Relaxed structures: amorphous Al0.6Zr0.4O1.03N0.44 on 4H-SiC

The learned potential PET-MAD made the insulator by melting and quenching. DFT then relaxed each cell, the stacks only partly.

A periodic stack with two interfaces, and hydrogen caps where the channel is cut (Al27C120H24N23O54Si120Zr18), relaxed in r2SCAN:
386
Lattice="9.2284 5.328 0 -9.2284 5.328 0 0 0 45.0191" pbc="T T T"
Si 1.555 2.654 0.032
Si -0.002 5.276 0.028
Si -1.465 7.938 0.002
Si 0.018 10.631 0.016
Si -6.163 5.3 0.05
Si 3.049 5.307 0.079
Si -4.583 7.994 0.081
C 0 1.76 0.626
C -4.605 4.406 0.596
C -1.553 4.409 0.585
C 4.614 4.432 0.639
C -6.126 7.094 0.642
C -3.044 7.083 0.632
C 0.066 7.073 0.617
C 3.098 7.107 0.585
C 6.174 7.086 0.561
C -1.54 9.744 0.583
C 1.541 9.737 0.62
C 1.526 4.415 0.674
Si -3.071 1.773 2.474
Si -0.007 1.774 2.506
Si -4.609 4.428 2.495
Si -1.546 4.429 2.498
Si 1.532 4.436 2.536
Si 4.618 4.44 2.525
Si 7.687 4.439 2.493
Si -6.147 7.103 2.527
Si -3.068 7.097 2.518
Si 0.02 7.101 2.505
Si 3.079 7.112 2.488
Si 1.539 9.756 2.512
C -1.538 0.888 3.142
C 1.538 0.888 3.142
C -6.152 3.552 3.142
C -3.076 3.552 3.142
C 0 3.552 3.142
C 3.076 3.552 3.142
C 6.152 3.552 3.142
C -4.614 6.216 3.142
C -1.538 6.216 3.142
C 1.538 6.216 3.142
C 4.614 6.216 3.142
C 0 8.88 3.142
Si -1.538 0.888 5.036
Si 1.538 0.888 5.036
Si -6.152 3.552 5.036
Si -3.076 3.552 5.036
Si 0 3.552 5.036
Si 3.076 3.552 5.036
Si 6.152 3.552 5.036
Si -4.614 6.216 5.036
Si -1.538 6.216 5.036
Si 1.538 6.216 5.036
Si 4.614 6.216 5.036
Si 0 8.88 5.036
C -3.076 1.776 5.666
C 0 1.776 5.666
C 3.076 1.776 5.666
C -7.69 4.44 5.666
C -4.614 4.44 5.666
C -1.538 4.44 5.666
C 1.538 4.44 5.666
C 4.614 4.44 5.666
C 7.69 4.44 5.666
C -3.076 7.104 5.666
C 0 7.104 5.666
C 3.076 7.104 5.666
Si -3.076 1.776 7.554
Si 0 1.776 7.554
Si 3.076 1.776 7.554
Si -7.69 4.44 7.554
Si -4.614 4.44 7.554
Si -1.538 4.44 7.554
Si 1.538 4.44 7.554
Si 4.614 4.44 7.554
Si 7.69 4.44 7.554
Si -3.076 7.104 7.554
Si 0 7.104 7.554
Si 3.076 7.104 7.554
C 0 0 8.178
C -4.614 2.664 8.178
C -1.538 2.664 8.178
C 1.538 2.664 8.178
C 4.614 2.664 8.178
C -6.152 5.328 8.178
C -3.076 5.328 8.178
C 0 5.328 8.178
C 3.076 5.328 8.178
C 6.152 5.328 8.178
C -1.538 7.992 8.178
C 1.538 7.992 8.178
Si 0 0 10.071
Si -4.614 2.664 10.071
Si -1.538 2.664 10.071
Si 1.538 2.664 10.071
Si 4.614 2.664 10.071
Si -6.152 5.328 10.071
Si -3.076 5.328 10.071
Si 0 5.328 10.071
Si 3.076 5.328 10.071
Si 6.152 5.328 10.071
Si -1.538 7.992 10.071
Si 1.538 7.992 10.071
C -3.076 1.776 10.702
C 0 1.776 10.702
C 3.076 1.776 10.702
C -7.69 4.44 10.702
C -4.614 4.44 10.702
C -1.538 4.44 10.702
C 1.538 4.44 10.702
C 4.614 4.44 10.702
C 7.69 4.44 10.702
C -3.076 7.104 10.702
C 0 7.104 10.702
C 3.076 7.104 10.702
H -3.076 1.776 11.772
H 0 1.776 11.772
H 3.076 1.776 11.772
H -7.69 4.44 11.772
H -4.614 4.44 11.772
H -1.538 4.44 11.772
H 1.538 4.44 11.772
H 4.614 4.44 11.772
H 7.69 4.44 11.772
H -3.076 7.104 11.772
H 0 7.104 11.772
H 3.076 7.104 11.772
H -3.076 1.776 15.632
H 0 1.776 15.632
H 3.076 1.776 15.632
H -7.69 4.44 15.632
H -4.614 4.44 15.632
H -1.538 4.44 15.632
H 1.538 4.44 15.632
H 4.614 4.44 15.632
H 7.69 4.44 15.632
H -3.076 7.104 15.632
H 0 7.104 15.632
H 3.076 7.104 15.632
C -3.076 1.776 16.702
C 0 1.776 16.702
C 3.076 1.776 16.702
C -7.69 4.44 16.702
C -4.614 4.44 16.702
C -1.538 4.44 16.702
C 1.538 4.44 16.702
C 4.614 4.44 16.702
C 7.69 4.44 16.702
C -3.076 7.104 16.702
C 0 7.104 16.702
C 3.076 7.104 16.702
Si 0 0 17.333
Si -4.614 2.664 17.333
Si -1.538 2.664 17.333
Si 1.538 2.664 17.333
Si 4.614 2.664 17.333
Si -6.152 5.328 17.333
Si -3.076 5.328 17.333
Si 0 5.328 17.333
Si 3.076 5.328 17.333
Si 6.152 5.328 17.333
Si -1.538 7.992 17.333
Si 1.538 7.992 17.333
C 0 0 19.227
C -4.614 2.664 19.227
C -1.538 2.664 19.227
C 1.538 2.664 19.227
C 4.614 2.664 19.227
C -6.152 5.328 19.227
C -3.076 5.328 19.227
C 0 5.328 19.227
C 3.076 5.328 19.227
C 6.152 5.328 19.227
C -1.538 7.992 19.227
C 1.538 7.992 19.227
Si -3.076 1.776 19.85
Si 0 1.776 19.85
Si 3.076 1.776 19.85
Si -7.69 4.44 19.85
Si -4.614 4.44 19.85
Si -1.538 4.44 19.85
Si 1.538 4.44 19.85
Si 4.614 4.44 19.85
Si 7.69 4.44 19.85
Si -3.076 7.104 19.85
Si 0 7.104 19.85
Si 3.076 7.104 19.85
C -3.076 1.776 21.738
C 0 1.776 21.738
C 3.076 1.776 21.738
C -7.69 4.44 21.738
C -4.614 4.44 21.738
C -1.538 4.44 21.738
C 1.538 4.44 21.738
C 4.614 4.44 21.738
C 7.69 4.44 21.738
C -3.076 7.104 21.738
C 0 7.104 21.738
C 3.076 7.104 21.738
Si -1.538 0.888 22.369
Si 1.538 0.888 22.369
Si -6.152 3.552 22.369
Si -3.076 3.552 22.369
Si 0 3.552 22.369
Si 3.076 3.552 22.369
Si 6.152 3.552 22.369
Si -4.614 6.216 22.369
Si -1.538 6.216 22.369
Si 1.538 6.216 22.369
Si 4.614 6.216 22.369
Si 0 8.88 22.369
C -1.538 0.888 24.262
C 1.538 0.888 24.262
C -6.152 3.552 24.262
C -3.076 3.552 24.262
C 0 3.552 24.262
C 3.076 3.552 24.262
C 6.152 3.552 24.262
C -4.614 6.216 24.262
C -1.538 6.216 24.262
C 1.538 6.216 24.262
C 4.614 6.216 24.262
C 0 8.88 24.262
Si 0.001 1.777 24.895
Si 3.073 1.784 24.894
Si -4.632 4.441 24.913
Si -1.541 4.444 24.877
Si 1.53 4.442 24.886
Si 4.623 4.443 24.881
Si 7.691 4.441 24.887
Si -3.081 7.107 24.87
Si 0.013 7.102 24.9
Si 3.075 7.117 24.911
Si 6.142 7.104 24.904
Si 1.534 9.761 24.921
C -3.098 7.131 26.734
C -0.01 1.793 26.799
C 3.053 1.83 26.797
C 7.686 4.444 26.779
C -4.677 4.468 26.82
C -1.56 4.46 26.751
C 1.514 4.465 26.768
C 4.626 4.467 26.779
C 0.023 7.106 26.785
C 3.08 7.137 26.809
C 6.128 7.116 26.814
C 1.506 9.769 26.859
Si -3.105 5.351 27.349
Si 3.067 5.351 27.331
Si -1.529 7.97 27.35
Si -1.566 2.699 27.351
Si 1.514 2.726 27.439
Si 4.61 2.708 27.36
Si -0.031 5.343 27.412
Si 6.17 5.334 27.424
Si 9.19 5.342 27.409
Si -4.629 2.699 27.511
Si -6.231 5.407 27.465
Si 1.545 7.962 27.552
O 3.099 5.339 28.937
O -1.509 7.814 28.947
O -1.568 2.702 29.002
N -3.222 5.425 29.049
O -0.049 0.035 29.123
O 4.617 2.708 29.065
O 1.415 2.839 29.096
O -0.121 5.274 29.056
O 6.319 5.255 29.093
O -4.566 2.77 29.171
N -6.432 5.648 29.233
N 1.646 7.968 29.314
Al -4.738 6.257 29.728
Al 1.481 9.704 29.839
Al -1.363 1.233 30.046
Al 0.041 3.879 30.21
Al 5.413 4.075 30.172
Zr -1.982 6.519 30.374
Al 1.639 1.582 30.469
Zr 2.569 6.371 30.501
Zr -3.398 3.72 30.634
N -0.008 2.132 31.065
O -1.492 4.503 31.147
O 4.351 5.181 31.134
O 1.411 4.836 31.204
N -2.841 8.23 31.173
N -2.613 1.737 31.353
O -7.795 5.128 31.433
N -4.077 5.756 31.364
O 2.756 2.374 31.789
O 3.054 7.193 32.412
Al -5.191 6.67 32.467
O -4.287 3.399 32.558
Al 2.032 3.878 32.586
Zr 5.134 6.447 32.606
Zr -1.102 2.384 32.844
Al -2.805 8.406 32.926
Al -7.85 5.179 33.22
O 5.93 4.691 33.345
O 0.475 3.62 33.35
O -5.983 5.41 33.439
Al 3.316 8.648 33.547
O -1.199 8.42 33.647
O -0.117 0.704 33.716
O -4.087 7.338 33.738
O 2.864 4.471 34.026
O -2.7 1.619 34.115
O -1.823 4.296 34.183
Zr -3.706 4.968 34.24
N 1.644 9.036 34.342
Al -0.162 4.701 34.604
Al 0.175 7.955 34.618
Zr 7.334 5.031 34.803
O 0.497 6.272 34.804
O -4.726 3.336 35.019
Al -4.166 7.689 35.606
N 6.292 3.638 35.865
Zr 2.636 4.75 35.942
O 0.556 3.873 35.993
N -3.755 5.91 35.977
O 4.14 6.026 36.07
O -0.219 9.033 36.135
Al 1.517 9.694 36.198
O -1.821 1.096 36.362
O 3.478 2.892 36.362
Zr 5.514 7.405 36.394
O -7.732 6.107 36.65
Zr -0.203 2.295 37.041
Al -1.72 8.563 37.114
O 2.515 8.873 37.353
O -2.081 3.514 37.512
Al 2.756 1.764 37.648
Zr -2.975 5.494 37.858
N -1.538 6.882 37.919
O 2.024 5.934 38.25
O 5.006 7.627 38.346
N 1.331 2.749 38.427
N -4.944 6.488 38.642
O -1.904 9.454 38.613
O -1.068 1.41 38.858
Zr 2.751 7.802 38.968
Al -2.582 2.832 39.338
Zr 1.061 4.805 39.688
Zr -0.97 7.715 39.711
O 0.877 8.521 39.705
Al 0.319 2.103 39.82
Al 7.374 5.421 39.794
N -3.211 4.506 39.959
Al -4.97 5.118 40.099
Al -4.304 7.591 40.056
N -0.664 3.591 40.262
O 5.094 3.918 40.634
N -6.166 3.911 40.704
O 6.43 6.733 40.665
O -2.666 7.228 40.764
O 2.314 3.961 40.866
N -0.121 6.165 40.92
O 3.175 6.63 40.879
O -1.17 9.591 41.006
N 0.78 1.015 41.102
O -5.096 6.509 41.201
Zr -1.651 4.764 41.535
Zr 1.091 9.787 41.497
Zr 3.727 4.96 41.767
Al 3.271 8.005 42.112
Zr -2.634 8.83 42.296
Al 6.256 7.005 42.494
Al 0.202 1.753 42.687
Al 0.19 6.863 42.655
Al -4.756 6.232 42.838
N -1.456 2.581 43.12
N 1.606 8.013 43.09
N 6.001 5.263 43.191
N 4.735 7.848 43.15
O -3.224 5.401 43.306
N -1.29 7.813 43.314
O 1.499 2.618 43.445
O -6.12 5.336 43.428
O -0.095 5.29 43.402
O -9.106 5.393 43.392
O -4.459 7.921 43.405
O 2.93 5.246 43.491
Si -1.519 2.644 44.903
Si 6.129 5.307 44.948
Si 1.589 7.992 44.901
Si 4.646 7.952 44.877
Si -3.078 5.307 44.995

A periodic stack with two interfaces, and hydrogen caps where the channel is cut (Al27C120H24N23O54Si120Zr18), relaxed in r2SCAN:
386
Lattice="9.2284 5.328 0 -9.2284 5.328 0 0 0 45.0175" pbc="T T T"
Si -3.095 5.317 0.007
Si 6.175 5.337 0.039
Si 4.614 7.976 -0.003
Si 4.593 2.701 0.098
Si 1.553 2.661 0.369
C -0.031 7.1 0.537
C -1.498 9.765 0.538
C -3.054 1.79 0.636
C 0 1.775 0.64
C -7.686 4.449 0.611
C -4.63 4.421 0.635
C -1.495 4.463 0.561
C 1.568 4.45 0.581
C -6.157 7.067 0.635
C 3.048 7.106 0.56
C 4.638 4.46 0.697
C -3.106 7.105 0.658
Si -0.016 7.102 2.449
Si -3.073 1.784 2.508
Si -4.622 4.432 2.505
Si 4.624 4.449 2.542
Si -1.529 4.452 2.469
Si 1.537 4.452 2.531
Si -3.071 7.105 2.514
Si 3.07 7.108 2.478
Si -1.522 9.757 2.469
Si 1.538 9.761 2.492
Si -0.008 1.77 2.554
Si -6.149 7.086 2.555
C -1.538 0.888 3.142
C 1.538 0.888 3.142
C -6.152 3.552 3.142
C -3.076 3.552 3.142
C 0 3.552 3.142
C 3.076 3.552 3.142
C 6.152 3.552 3.142
C -4.614 6.216 3.142
C -1.538 6.216 3.142
C 1.538 6.216 3.142
C 4.614 6.216 3.142
C 0 8.88 3.142
Si -1.538 0.888 5.036
Si 1.538 0.888 5.036
Si -6.152 3.552 5.036
Si -3.076 3.552 5.036
Si 0 3.552 5.036
Si 3.076 3.552 5.036
Si 6.152 3.552 5.036
Si -4.614 6.216 5.036
Si -1.538 6.216 5.036
Si 1.538 6.216 5.036
Si 4.614 6.216 5.036
Si 0 8.88 5.036
C -3.076 1.776 5.666
C 0 1.776 5.666
C 3.076 1.776 5.666
C -7.69 4.44 5.666
C -4.614 4.44 5.666
C -1.538 4.44 5.666
C 1.538 4.44 5.666
C 4.614 4.44 5.666
C 7.69 4.44 5.666
C -3.076 7.104 5.666
C 0 7.104 5.666
C 3.076 7.104 5.666
Si -3.076 1.776 7.554
Si 0 1.776 7.554
Si 3.076 1.776 7.554
Si -7.69 4.44 7.554
Si -4.614 4.44 7.554
Si -1.538 4.44 7.554
Si 1.538 4.44 7.554
Si 4.614 4.44 7.554
Si 7.69 4.44 7.554
Si -3.076 7.104 7.554
Si 0 7.104 7.554
Si 3.076 7.104 7.554
C 0 0 8.178
C -4.614 2.664 8.178
C -1.538 2.664 8.178
C 1.538 2.664 8.178
C 4.614 2.664 8.178
C -6.152 5.328 8.178
C -3.076 5.328 8.178
C 0 5.328 8.178
C 3.076 5.328 8.178
C 6.152 5.328 8.178
C -1.538 7.992 8.178
C 1.538 7.992 8.178
Si 0 0 10.071
Si -4.614 2.664 10.071
Si -1.538 2.664 10.071
Si 1.538 2.664 10.071
Si 4.614 2.664 10.071
Si -6.152 5.328 10.071
Si -3.076 5.328 10.071
Si 0 5.328 10.071
Si 3.076 5.328 10.071
Si 6.152 5.328 10.071
Si -1.538 7.992 10.071
Si 1.538 7.992 10.071
C -3.076 1.776 10.702
C 0 1.776 10.702
C 3.076 1.776 10.702
C -7.69 4.44 10.702
C -4.614 4.44 10.702
C -1.538 4.44 10.702
C 1.538 4.44 10.702
C 4.614 4.44 10.702
C 7.69 4.44 10.702
C -3.076 7.104 10.702
C 0 7.104 10.702
C 3.076 7.104 10.702
H -3.076 1.776 11.772
H 0 1.776 11.772
H 3.076 1.776 11.772
H -7.69 4.44 11.772
H -4.614 4.44 11.772
H -1.538 4.44 11.772
H 1.538 4.44 11.772
H 4.614 4.44 11.772
H 7.69 4.44 11.772
H -3.076 7.104 11.772
H 0 7.104 11.772
H 3.076 7.104 11.772
H -3.076 1.776 15.632
H 0 1.776 15.632
H 3.076 1.776 15.632
H -7.69 4.44 15.632
H -4.614 4.44 15.632
H -1.538 4.44 15.632
H 1.538 4.44 15.632
H 4.614 4.44 15.632
H 7.69 4.44 15.632
H -3.076 7.104 15.632
H 0 7.104 15.632
H 3.076 7.104 15.632
C -3.076 1.776 16.702
C 0 1.776 16.702
C 3.076 1.776 16.702
C -7.69 4.44 16.702
C -4.614 4.44 16.702
C -1.538 4.44 16.702
C 1.538 4.44 16.702
C 4.614 4.44 16.702
C 7.69 4.44 16.702
C -3.076 7.104 16.702
C 0 7.104 16.702
C 3.076 7.104 16.702
Si 0 0 17.333
Si -4.614 2.664 17.333
Si -1.538 2.664 17.333
Si 1.538 2.664 17.333
Si 4.614 2.664 17.333
Si -6.152 5.328 17.333
Si -3.076 5.328 17.333
Si 0 5.328 17.333
Si 3.076 5.328 17.333
Si 6.152 5.328 17.333
Si -1.538 7.992 17.333
Si 1.538 7.992 17.333
C 0 0 19.227
C -4.614 2.664 19.227
C -1.538 2.664 19.227
C 1.538 2.664 19.227
C 4.614 2.664 19.227
C -6.152 5.328 19.227
C -3.076 5.328 19.227
C 0 5.328 19.227
C 3.076 5.328 19.227
C 6.152 5.328 19.227
C -1.538 7.992 19.227
C 1.538 7.992 19.227
Si -3.076 1.776 19.85
Si 0 1.776 19.85
Si 3.076 1.776 19.85
Si -7.69 4.44 19.85
Si -4.614 4.44 19.85
Si -1.538 4.44 19.85
Si 1.538 4.44 19.85
Si 4.614 4.44 19.85
Si 7.69 4.44 19.85
Si -3.076 7.104 19.85
Si 0 7.104 19.85
Si 3.076 7.104 19.85
C -3.076 1.776 21.738
C 0 1.776 21.738
C 3.076 1.776 21.738
C -7.69 4.44 21.738
C -4.614 4.44 21.738
C -1.538 4.44 21.738
C 1.538 4.44 21.738
C 4.614 4.44 21.738
C 7.69 4.44 21.738
C -3.076 7.104 21.738
C 0 7.104 21.738
C 3.076 7.104 21.738
Si -1.538 0.888 22.369
Si 1.538 0.888 22.369
Si -6.152 3.552 22.369
Si -3.076 3.552 22.369
Si 0 3.552 22.369
Si 3.076 3.552 22.369
Si 6.152 3.552 22.369
Si -4.614 6.216 22.369
Si -1.538 6.216 22.369
Si 1.538 6.216 22.369
Si 4.614 6.216 22.369
Si 0 8.88 22.369
C -1.538 0.888 24.262
C 1.538 0.888 24.262
C -6.152 3.552 24.262
C -3.076 3.552 24.262
C 0 3.552 24.262
C 3.076 3.552 24.262
C 6.152 3.552 24.262
C -4.614 6.216 24.262
C -1.538 6.216 24.262
C 1.538 6.216 24.262
C 4.614 6.216 24.262
C 0 8.88 24.262
Si -3.08 1.782 24.893
Si 0 1.774 24.908
Si 3.077 1.783 24.898
Si -4.614 4.431 24.884
Si -1.534 4.435 24.901
Si 1.536 4.441 24.906
Si 4.606 4.441 24.909
Si 7.686 4.441 24.89
Si -3.071 7.1 24.883
Si 0.004 7.096 24.899
Si 3.074 7.103 24.894
Si 1.539 9.763 24.882
C -3.086 1.787 26.782
C -0.003 1.763 26.844
C 3.075 1.79 26.793
C -4.624 4.42 26.75
C -1.531 4.423 26.791
C 1.522 4.438 26.791
C 4.595 4.446 26.818
C 7.674 4.447 26.805
C -3.053 7.088 26.771
C 0.012 7.097 26.8
C 3.064 7.101 26.782
C 1.536 9.759 26.764
Si -1.562 2.662 27.43
Si 1.546 2.678 27.424
Si -6.153 5.335 27.372
Si -3.083 5.287 27.373
Si 6.126 5.36 27.404
Si -4.591 7.973 27.429
Si -1.517 7.989 27.352
Si 1.553 7.988 27.402
Si 4.585 7.973 27.447
Si 0.013 10.624 27.392
Si -0.008 5.312 27.509
Si 3.025 5.346 27.455
O -6.082 5.297 28.976
O -1.642 2.597 29.114
O 1.481 2.735 29.094
N -3.134 5.287 29.104
O 6.02 5.519 29.063
N -4.374 7.968 29.129
O -1.442 7.996 29.069
O 1.522 8.01 29.09
O 0.05 10.463 29.065
N -0.035 5.211 29.213
N 2.906 5.396 29.192
N 4.531 7.969 29.191
Al -4.748 4.437 29.71
Al -2.922 7.059 29.732
Al 0.094 8.78 29.855
Al 1.477 4.368 30.09
Zr 4.597 4.357 30.142
Al 3.095 7.041 30.195
Al 6.102 7.082 30.229
Zr 0.092 1.629 30.42
Zr -1.544 4.617 30.499
O 7.578 6.231 31.139
O 0.126 3.534 31.175
O -2.921 3.275 31.286
O -5.404 4.416 31.338
O -2.442 6.408 31.31
O 2.821 4.266 31.467
N 4.711 6.428 31.467
O -0.086 8.947 31.545
O 2.067 7.174 31.696
O 1.216 0.837 31.761
N 5.683 3.733 31.859
Zr 7.568 4.57 32.397
Zr -6.338 5.655 32.606
Zr -4.365 2.991 32.77
Zr 4.034 5.021 32.929
Zr -3.426 7.227 32.994
O 3.639 2.115 33.171
O -4.063 5.208 33.32
Zr 1.654 7.633 33.574
O -1.601 7.673 33.597
O -6.572 4.058 33.731
N 3.452 6.748 34.113
N 7.388 5.283 34.217
N -3.25 2.91 34.46
O 4.882 3.844 34.527
Al -2.023 1.603 34.969
Al 3.636 2.355 34.976
O 0.619 6.452 35.04
Al -3.661 4.804 35.064
Al -1.121 6.934 35.122
O -7.109 6.434 35.218
O -4.222 6.682 35.403
O -0.613 2.504 35.634
Al 6.317 4.395 35.614
O 1.042 8.973 35.606
Al -6.839 4.742 35.752
N -2.041 5.475 35.791
N -5.103 4.039 36.042
Zr 4.359 7.24 35.987
O 2.734 3.261 36.15
O 6.024 6.138 36.177
Al 1.122 2.411 36.331
N -1.646 8.348 36.259
Al -1.061 4.094 36.459
Al 1.312 5.982 36.684
N 0.65 4.336 37.047
Al -0.024 8.812 37.004
O 5.183 3.647 37.202
Zr -3.099 7.165 37.191
N 3.076 5.993 37.287
Al 3.499 4.144 37.512
O -6.951 4.838 37.674
Al -5.277 4.388 37.831
O 0.586 7.282 37.812
O 0.856 1.792 38.023
O -1.617 3.786 38.102
O -4.379 5.783 38.317
O -4.784 2.804 38.507
O -0.158 9.815 38.462
O 7.035 6.306 38.699
Al -7.928 5.628 38.948
O 2.84 3.417 39.042
Zr 0.558 3.678 38.98
N -2.143 6.985 39.121
Zr -2.796 2.684 39.249
Al -0.342 6.879 39.33
Zr 2.746 6.902 39.414
Al 7.905 5.175 39.62
O 0.81 5.599 39.724
Al -3.547 5.982 39.839
O -6.761 6.134 40.259
O 2.184 8.58 40.328
O -0.816 2.915 40.428
Al 3.236 2.378 40.503
O -3.253 4.421 40.516
O 6.628 4.455 40.625
O 0.054 0.301 40.685
Al -2.321 8.071 40.737
N 3.239 5.679 40.884
O -0.49 7.753 40.889
N -4.114 7.33 40.993
O 5.837 7.152 41.07
O 1.86 3.172 41.623
Zr 5.094 5.513 41.811
Zr 0.06 2.034 41.985
Zr -7.542 4.412 41.961
Al 1.998 4.968 42.163
Zr -3.052 3.551 42.363
Al -0.163 7.18 42.577
Al -3.574 6.986 42.769
N 0.415 5.462 43.086
N -1.847 7.738 43.149
N 1.237 8.237 43.214
O 0.292 0.335 43.308
N -1.368 2.698 43.27
O -6.245 5.218 43.297
N -3.267 5.292 43.335
O 3.29 5.18 43.384
O 6.135 5.332 43.448
O 4.707 7.934 43.381
O 4.486 2.685 43.516
Si 0.066 5.345 44.801
Si -6.152 5.276 44.944
Si -9.174 5.35 44.94
Si -1.625 7.966 44.867
Si 1.483 8.028 44.908
Si -1.514 2.684 44.985
Si 3.149 5.321 45.008
